Relaxed structures: Hf(0001) on YF3(010) (β-YF3 structure)

The metal film is strained to fit the substrate, and the learned potential PET-MAD placed it. DFT then relaxed the substrate's upper half and the film's two nearest planes, with the rest of the film rigid.

The substrate's slab alone (96 F and 32 Y atoms), relaxed in r2SCAN+rVV10:
128
Lattice="0 6.3644 0 -17.3874 0 0 0 0 33.4559" pbc="T T F"
F -13.648 1.011 5.5
F -9.301 1.011 5.5
F -4.954 1.011 5.5
F -0.607 1.011 5.5
F -14.611 4.194 5.5
F -10.264 4.194 5.5
F -5.917 4.194 5.5
F -1.57 4.194 5.5
F -15.669 0.136 6.714
F -11.323 0.136 6.714
F -6.976 0.136 6.714
F -2.629 0.136 6.714
F -16.935 3.318 6.714
F -12.589 3.318 6.714
F -8.242 3.318 6.714
F -3.895 3.318 6.714
Y -14.867 2.38 6.757
Y -10.521 2.38 6.757
Y -6.174 2.38 6.757
Y -1.827 2.38 6.757
Y -13.39 5.563 6.757
Y -9.044 5.563 6.757
Y -4.697 5.563 6.757
Y -0.35 5.563 6.757
F -13.6 1.054 8.074
F -9.253 1.054 8.074
F -4.906 1.054 8.074
F -0.559 1.054 8.074
F -14.658 4.236 8.074
F -10.311 4.236 8.074
F -5.964 4.236 8.074
F -1.617 4.236 8.074
F -15.743 2.139 8.891
F -11.397 2.139 8.891
F -7.05 2.139 8.891
F -2.703 2.139 8.891
F -16.86 5.321 8.892
F -12.514 5.321 8.892
F -8.167 5.321 8.892
F -3.82 5.321 8.892
Y -17.106 0.831 10.19
Y -12.759 0.831 10.19
Y -8.412 0.831 10.19
Y -4.065 0.831 10.19
F -13.418 3.042 10.198
F -9.072 3.042 10.198
F -4.725 3.042 10.198
F -0.378 3.042 10.198
Y -15.497 4.013 10.191
Y -11.15 4.013 10.191
Y -6.803 4.013 10.191
Y -2.457 4.013 10.191
F -14.838 6.225 10.197
F -10.491 6.225 10.197
F -6.144 6.225 10.197
F -1.797 6.225 10.197
F -15.728 2.126 11.468
F -11.381 2.126 11.468
F -7.034 2.126 11.468
F -2.687 2.126 11.468
F -16.874 5.308 11.468
F -12.527 5.308 11.468
F -8.18 5.308 11.468
F -3.833 5.308 11.468
F -13.554 1.056 12.332
F -9.207 1.056 12.332
F -4.861 1.056 12.332
F -0.514 1.056 12.332
F -14.7 4.239 12.332
F -10.353 4.239 12.332
F -6.007 4.239 12.332
F -1.66 4.239 12.332
F -15.592 0.137 13.6
F -11.245 0.137 13.6
F -6.898 0.137 13.6
F -2.551 0.137 13.6
Y -14.933 2.349 13.607
Y -10.586 2.349 13.607
Y -6.239 2.349 13.607
Y -1.892 2.349 13.607
F -17.011 3.32 13.6
F -12.664 3.32 13.6
F -8.317 3.32 13.6
F -3.971 3.32 13.6
Y -13.324 5.531 13.607
Y -8.977 5.531 13.607
Y -4.63 5.531 13.607
Y -0.283 5.531 13.607
F -13.57 1.04 14.906
F -9.223 1.04 14.906
F -4.876 1.04 14.906
F -0.53 1.04 14.906
F -14.687 4.222 14.906
F -10.34 4.222 14.906
F -5.994 4.222 14.906
F -1.647 4.222 14.906
F -15.773 2.123 15.72
F -11.426 2.123 15.72
F -7.08 2.123 15.72
F -2.733 2.123 15.72
F -16.831 5.306 15.72
F -12.485 5.306 15.72
F -8.138 5.306 15.72
F -3.791 5.306 15.72
Y -17.04 0.795 17.037
Y -12.694 0.795 17.037
Y -8.347 0.795 17.037
Y -4 0.795 17.037
Y -15.565 3.978 17.036
Y -11.218 3.978 17.036
Y -6.871 3.978 17.036
Y -2.524 3.978 17.036
F -13.496 3.04 17.08
F -9.149 3.04 17.08
F -4.803 3.04 17.08
F -0.456 3.04 17.08
F -14.762 6.222 17.08
F -10.415 6.222 17.08
F -6.068 6.222 17.08
F -1.721 6.222 17.08
F -15.821 2.165 18.293
F -11.474 2.165 18.293
F -7.128 2.165 18.293
F -2.781 2.165 18.293
F -16.784 5.347 18.293
F -12.437 5.347 18.293
F -8.09 5.347 18.293
F -3.743 5.347 18.293

The strained film alone (48 Hf atoms), relaxed in r2SCAN+rVV10:
48
Lattice="0 6.3644 0 -17.3874 0 0 0 0 33.4559" pbc="T T F"
Hf -14.86 0.4 20.668
Hf -9.064 0.4 20.668
Hf -3.269 0.4 20.668
Hf -11.962 1.991 20.668
Hf -6.167 1.991 20.668
Hf -0.371 1.991 20.668
Hf -14.86 3.582 20.668
Hf -9.064 3.582 20.668
Hf -3.269 3.582 20.668
Hf -11.962 5.173 20.668
Hf -6.167 5.173 20.668
Hf -0.371 5.173 20.668
Hf -16.718 0.4 22.994
Hf -10.922 0.4 22.994
Hf -5.126 0.4 22.994
Hf -13.82 1.991 22.994
Hf -8.024 1.991 22.994
Hf -2.228 1.991 22.994
Hf -16.718 3.582 22.994
Hf -10.922 3.582 22.994
Hf -5.126 3.582 22.994
Hf -13.82 5.173 22.994
Hf -8.024 5.173 22.994
Hf -2.228 5.173 22.994
Hf -14.904 0.403 25.573
Hf -9.109 0.403 25.573
Hf -3.313 0.403 25.573
Hf -12.007 1.994 25.573
Hf -6.211 1.994 25.573
Hf -0.415 1.994 25.573
Hf -14.904 3.585 25.573
Hf -9.109 3.585 25.573
Hf -3.313 3.585 25.573
Hf -12.007 5.176 25.573
Hf -6.211 5.176 25.573
Hf -0.415 5.176 25.573
Hf -16.836 0.403 28.087
Hf -11.041 0.403 28.087
Hf -5.245 0.403 28.087
Hf -13.939 1.994 28.087
Hf -8.143 1.994 28.087
Hf -2.347 1.994 28.087
Hf -16.836 3.585 28.087
Hf -11.041 3.585 28.087
Hf -5.245 3.585 28.087
Hf -13.939 5.176 28.087
Hf -8.143 5.176 28.087
Hf -2.347 5.176 28.087
